Relaxed structures from a DFT study of P on Se's site at the intrinsic stacking fault on (111) in ZnSe (F-43m)

They can include metastable forms and reference structures, such as a clean host or a free molecule. Learned potentials proposed many of the starting structures, and made any amorphous part.

A guest at one site (PSe95Zn96, charge -1), relaxed in r2SCAN:
192
Lattice="12.0207 -6.9402 0 0 13.8803 0 0 0 26.1967" pbc="T T T"
Se 6.014 -3.469 2.438
Se 10.024 -3.474 2.434
Se 4.013 -0.003 2.425
Se 8.016 -0.003 2.439
Se 2.004 3.478 2.425
Se 6.003 3.467 2.434
Se 10.014 3.471 2.438
Se 0.002 6.944 2.438
Se 4.005 6.944 2.438
Se 8.012 6.938 2.438
Se 12.015 6.937 2.426
Se 2.004 10.419 2.434
Zn 8.02 -4.626 3.242
Zn 10.021 -1.161 3.242
Zn 2.004 -1.134 3.236
Zn 6 -1.15 3.243
Zn 0.019 2.303 3.236
Zn 3.988 2.303 3.236
Zn 8.008 2.314 3.242
Zn 2.004 5.771 3.243
Zn 6.007 5.779 3.242
Zn 10.028 5.79 3.243
Zn 0.003 9.259 3.242
Zn 4.004 9.259 3.242
Se 8.016 -4.627 5.708
Se 2.004 -1.156 5.708
Se 6.013 -1.158 5.711
Se 10.019 -1.157 5.708
Se 0.001 2.314 5.708
Se 4.007 2.314 5.708
Se 8.012 2.313 5.708
Se 2.004 5.787 5.711
Se 6.009 5.783 5.708
Se 10.015 5.783 5.711
Se 0 9.256 5.708
Se 4.007 9.256 5.708
Zn 10.021 -5.783 6.52
Zn 4.006 -2.31 6.52
Zn 8.016 -2.314 6.52
Zn 2.004 1.157 6.52
Zn 6.007 1.157 6.52
Zn 10.017 1.157 6.518
Zn 0.002 4.624 6.52
Zn 4.005 4.625 6.519
Zn 8.013 4.626 6.52
Zn 2.004 8.099 6.52
Zn 6.011 8.097 6.518
Zn 0.001 11.571 6.52
Se 10.017 -5.783 8.982
Se 4.007 -2.313 8.982
Se 8.015 -2.313 8.982
Se 2.004 1.157 8.982
Se 6.011 1.157 8.982
Se 10.017 1.157 8.98
Se 0 4.628 8.982
Se 4.007 4.628 8.982
Se 8.013 4.627 8.982
Se 2.004 8.099 8.982
Se 6.011 8.097 8.98
Se 0 11.567 8.982
Zn 6.011 -3.47 9.803
Zn 10.018 -3.47 9.804
Zn 0 0.001 9.803
Zn 4.007 0.001 9.803
Zn 8.014 0.001 9.803
Zn 2.004 3.471 9.803
Zn 6.01 3.47 9.804
Zn 10.017 3.47 9.803
Zn 0 6.941 9.803
Zn 4.007 6.941 9.803
Zn 8.014 6.941 9.802
Zn 2.004 10.412 9.804
Se 6.011 -3.47 12.265
Se 10.017 -3.47 12.266
Se 0 0 12.265
Se 4.007 0 12.265
Se 8.014 0.001 12.265
Se 2.004 3.471 12.265
Se 6.011 3.471 12.266
Se 10.017 3.47 12.265
Se 0 6.941 12.265
Se 4.007 6.941 12.265
Se 8.013 6.941 12.265
Se 2.004 10.411 12.266
Zn 10.017 -5.783 13.094
Zn 4.007 -2.313 13.094
Zn 8.013 -2.313 13.094
Zn 2.004 1.157 13.094
Zn 6.011 1.157 13.094
Zn 10.017 1.157 13.095
Zn 0 4.628 13.094
Zn 4.007 4.628 13.094
Zn 8.014 4.628 13.094
Zn 2.004 8.097 13.094
Zn 6.01 8.097 13.095
Zn 0 11.567 13.094
Se 10.017 -5.783 15.55
Se 4.007 -2.313 15.55
Se 8.013 -2.312 15.55
Se 2.004 1.157 15.55
Se 6.011 1.157 15.55
Se 0 4.627 15.55
Se 4.007 4.627 15.55
Se 8.015 4.628 15.55
Se 2.004 8.096 15.55
Se 0 11.567 15.55
Se 10.017 1.157 15.552
Se 6.011 8.097 15.552
Zn 6.01 -3.469 16.38
Zn 10.016 -3.469 16.378
Zn 0 0 16.38
Zn 4.007 0.001 16.38
Zn 8.013 0.001 16.38
Zn 2.004 3.471 16.38
Zn 6.012 3.471 16.378
Zn 10.018 3.471 16.38
Zn 0 6.94 16.38
Zn 4.007 6.94 16.38
Zn 8.015 6.941 16.38
Zn 2.004 10.409 16.378
Se 6.009 -3.468 18.826
Se 10.017 -3.469 18.822
Se 0.002 0.001 18.823
Se 4.006 0.001 18.823
Se 8.012 0.001 18.826
Se 2.004 3.469 18.823
Se 6.011 3.471 18.822
Se 10.019 3.472 18.826
Se 0 6.939 18.827
Se 4.007 6.939 18.826
Se 8.016 6.941 18.827
Se 2.004 10.41 18.822
Zn 8.014 -4.624 19.654
Zn 2.004 -1.157 19.663
Zn 6.006 -1.153 19.658
Zn 10.016 -1.157 19.654
Zn -0.001 2.314 19.663
Zn 4.008 2.314 19.664
Zn 8.014 2.316 19.654
Zn 2.004 5.778 19.658
Zn 6.012 5.783 19.654
Zn 10.022 5.787 19.658
Zn 0.002 9.253 19.654
Zn 4.005 9.253 19.653
Se 8.015 -4.625 22.099
Se 6.003 -1.152 22.102
Se 10.017 -1.158 22.099
Se 2.004 -1.141 22.094
Se 0.013 2.306 22.094
Se 3.993 2.306 22.095
Se 8.013 2.315 22.098
Se 2.004 5.776 22.102
Se 6.011 5.783 22.098
Se 10.025 5.788 22.102
Se 0.001 9.255 22.098
Se 4.006 9.254 22.098
Zn 10.033 -5.77 22.93
Zn 8.007 -2.309 22.918
Zn 12.018 -2.333 22.93
Zn 5.995 1.171 22.93
Zn 10.017 1.157 22.918
Zn 4.011 4.607 22.93
Zn 8.021 4.631 22.918
Zn 2.004 8.09 22.918
Zn 6.01 8.097 22.918
Zn 0.019 11.575 22.93
Zn 3.988 11.574 22.931
Zn 2.003 1.156 23.083
Se 4.013 -2.3 25.375
Se 8.017 -2.314 25.369
Se 6.003 1.146 25.375
P 2.004 1.157 25.367
Se 10.017 1.157 25.368
Se 0.014 4.626 25.375
Se 3.993 4.626 25.375
Se 8.011 4.626 25.369
Se 12.015 4.64 25.375
Se 2.004 8.101 25.369
Se 6.011 8.098 25.369
Se 10.026 8.085 25.375
Zn 0.137 0.079 26.123
Zn 3.871 0.08 26.121
Zn 2.004 3.313 26.122
Zn 6.002 -3.463 26.171
Zn 10.033 -3.479 26.161
Zn 8.004 0.005 26.171
Zn 5.996 3.462 26.161
Zn 10.026 3.477 26.171
Zn 0.001 6.93 26.171
Zn 4.006 6.93 26.171
Zn 8.024 6.945 26.171
Zn 2.004 10.428 26.161
